Relaxed point defects in Ti8CN2 (C2/m)

Each is one defect in a periodic cell, named by the atoms that it adds and removes. Nearby atoms may have rearranged, and its site needn't be the most stable one. Unless it was free, the lattice is the bulk crystal's, which may come from another functional.

S in place of one Ti atom (C6N12STi47), relaxed in r2SCAN:
66
Lattice="9.4513 0 0.0107 -4.6072 -3.5154 -9.0365 0.1185 7.0308 -9.0312" pbc="T T T"
N 1.406 3.439 -16.969
Ti 3.364 3.531 -16.878
Ti -2.81 3.496 -14.723
Ti -0.814 1.444 -14.644
Ti 3.951 2.024 -14.63
Ti 1.243 3.484 -14.614
N -0.82 3.432 -14.404
C 4.953 3.494 -13.558
C 0.186 0.006 -13.539
Ti 5.929 4.963 -12.465
Ti 1.185 5.534 -12.463
N -3.512 -0.023 -12.416
Ti -1.503 -0.019 -12.368
Ti 3.869 -0.005 -12.411
Ti 1.193 1.439 -12.42
Ti 5.902 2.022 -12.426
N 1.227 3.483 -12.38
Ti 3.242 3.485 -12.385
Ti -0.842 3.498 -12.344
Ti 1.795 -0.098 -10.196
N 3.808 -0.025 -10.158
Ti 5.869 0.038 -10.177
Ti 1.178 3.513 -10.156
Ti 6.526 3.521 -10.18
Ti 3.848 4.973 -10.157
Ti 3.927 -2.064 -10.118
Ti -0.879 -1.523 -10.127
Ti -0.878 1.449 -10.136
Ti 3.847 2.027 -10.135
N -0.907 3.5 -10.136
Ti -0.817 5.548 -10.1
C 0.103 -0.014 -9.047
C 4.804 3.556 -9.025
C 0.237 7.015 -9.023
Ti 1.172 5.486 -7.961
Ti 5.807 -1.948 -7.948
Ti 0.982 -1.603 -7.928
Ti 3.786 0.005 -7.904
N 5.849 0.063 -7.896
Ti 1.08 1.416 -7.942
Ti 5.784 2.092 -7.924
Ti 3.131 3.378 -7.851
Ti -0.927 3.5 -7.899
N 1.131 3.462 -7.894
Ti 5.835 5.026 -7.912
S -1.362 -2.295 -7.846
Ti -1.588 0.175 -7.832
Ti 1.729 -0.043 -5.728
N 3.747 -0.018 -5.675
Ti 6.48 3.518 -5.694
Ti 3.831 -2.06 -5.603
Ti -0.955 -1.508 -5.574
Ti 5.817 0.038 -5.606
Ti -0.935 1.457 -5.573
Ti 3.787 2.035 -5.59
Ti 1.115 3.511 -5.639
N 8.494 3.498 -5.63
C 0.061 -0.035 -4.519
Ti 3.768 -0.016 -3.456
N 5.837 -0.014 -3.391
Ti 1.064 1.448 -3.441
Ti 5.791 2.036 -3.446
Ti 7.847 -0.018 -3.293
N 3.742 -0.06 -1.371
Ti 1.742 -0.047 -1.248
Ti 5.779 0.01 -1.162

S in place of one C atom (C5N12STi48), relaxed in r2SCAN:
66
Lattice="9.4513 0 0.0107 -4.6072 -3.5154 -9.0365 0.1185 7.0308 -9.0312" pbc="T T T"
Ti -0.819 3.515 -16.935
N 1.212 3.515 -16.905
Ti 3.162 3.516 -16.765
Ti -2.856 3.515 -14.726
N -0.858 3.514 -14.671
Ti -0.828 1.461 -14.647
Ti 3.912 2.038 -14.621
Ti 1.191 3.516 -14.642
C 4.9 3.522 -13.542
Ti 1.168 1.474 -12.468
Ti 5.897 2.041 -12.466
Ti 1.169 5.552 -12.467
N -3.52 0 -12.42
Ti -1.507 -0.008 -12.36
Ti 3.858 0.02 -12.432
Ti -0.872 3.497 -12.43
N 1.203 3.512 -12.417
Ti 5.911 4.977 -12.441
Ti 3.218 3.522 -12.35
Ti 3.718 -1.937 -10.19
Ti 5.885 0.022 -10.161
Ti 1.791 0.074 -10.224
N 3.813 0.05 -10.166
Ti 6.515 3.441 -10.217
N -0.915 3.466 -10.17
Ti 1.159 3.493 -10.167
Ti 8.444 5.453 -10.185
Ti -0.874 -1.463 -10.118
Ti -0.864 1.448 -10.136
Ti 3.862 2.067 -10.129
Ti 3.852 4.978 -10.111
C 0.119 -0.013 -9.032
C 4.843 3.528 -9.025
Ti -3.481 -1.938 -7.872
Ti 1.111 -1.463 -7.946
Ti 3.804 0.022 -7.89
N 5.877 0.05 -7.887
Ti 1.101 1.448 -7.928
Ti 5.826 2.067 -7.921
Ti -0.922 3.493 -7.896
N 1.15 3.465 -7.891
Ti 5.837 4.979 -7.939
Ti 1.244 5.452 -7.867
Ti -1.552 0.074 -7.84
Ti 3.171 3.441 -7.833
Ti 1.744 -0.006 -5.707
Ti 6.469 3.524 -5.697
Ti 3.794 -2.037 -5.591
Ti -0.948 -1.462 -5.616
N 3.76 0.003 -5.64
Ti 5.835 0.019 -5.627
Ti -0.934 1.475 -5.591
Ti 3.795 2.042 -5.589
Ti 1.105 3.496 -5.625
N 8.483 3.515 -5.637
C 0.063 -0.006 -4.515
C 4.785 3.515 -4.51
Ti 3.771 0 -3.415
N 5.821 0.002 -3.386
Ti 1.051 1.477 -3.436
Ti 5.79 2.055 -3.41
Ti 7.819 0 -3.331
Ti 1.801 -0.001 -1.292
N 3.751 0 -1.152
Ti 5.782 0 -1.122
S 0 0 0

S in place of one N atom (C6N11STi48), relaxed in r2SCAN:
66
Lattice="9.4513 0 0.0107 -4.6072 -3.5154 -9.0365 0.1185 7.0308 -9.0312" pbc="T T T"
Ti -0.781 3.516 -17.116
N 1.299 3.518 -16.967
Ti 3.312 3.519 -16.871
Ti -3.065 3.515 -14.808
Ti -0.837 1.285 -14.658
S -0.834 3.518 -14.677
Ti 1.442 3.517 -14.672
Ti 3.887 2.047 -14.607
C 4.864 3.518 -13.504
Ti 1.164 1.469 -12.45
Ti 5.915 4.985 -12.451
Ti 1.16 5.561 -12.462
N -3.518 0.012 -12.408
Ti -1.506 -0.007 -12.353
Ti 3.87 0.007 -12.4
Ti 5.908 2.049 -12.447
N 1.204 3.515 -12.367
Ti 3.207 3.517 -12.323
Ti -0.86 3.515 -12.245
Ti 1.81 0.013 -10.209
N 3.819 0.005 -10.155
Ti 6.522 3.513 -10.193
Ti 3.856 -2.036 -10.119
Ti -0.869 -1.462 -10.141
Ti 5.883 0.016 -10.149
Ti -0.872 1.464 -10.111
Ti 3.86 2.044 -10.112
N -0.91 3.516 -10.117
Ti 1.165 3.507 -10.133
Ti 3.861 4.98 -10.124
Ti -0.872 5.569 -10.109
C 0.122 -0.007 -9.036
C 4.843 3.522 -9.025
Ti 5.855 -2.028 -7.977
Ti 1.128 5.551 -7.977
Ti 1.109 -1.472 -7.941
Ti 3.806 0.003 -7.904
N 5.867 0.015 -7.898
Ti -1.576 0.054 -7.867
Ti 1.094 1.458 -7.926
Ti 5.817 2.056 -7.919
Ti -0.921 3.518 -7.908
N 1.142 3.504 -7.895
Ti 3.149 3.463 -7.854
Ti 5.829 4.992 -7.927
Ti 1.756 0.019 -5.696
Ti 6.479 3.497 -5.687
Ti 3.77 -2.043 -5.579
Ti -0.956 -1.279 -5.633
N 3.766 -0.012 -5.639
Ti 5.841 -0.005 -5.64
Ti -0.936 1.505 -5.6
Ti 3.79 2.015 -5.59
Ti 1.112 3.527 -5.644
N 8.489 3.532 -5.632
C 0.086 0.049 -4.495
C 4.81 3.471 -4.484
Ti 3.762 -0.006 -3.375
N 5.824 -0.004 -3.374
Ti 1.066 1.489 -3.412
Ti 5.798 2.038 -3.397
Ti 7.835 0.019 -3.312
Ti 1.688 -0.004 -1.213
N 3.707 0.002 -1.181
Ti 5.784 -0.004 -1.132
C 0.019 0.007 -0.018
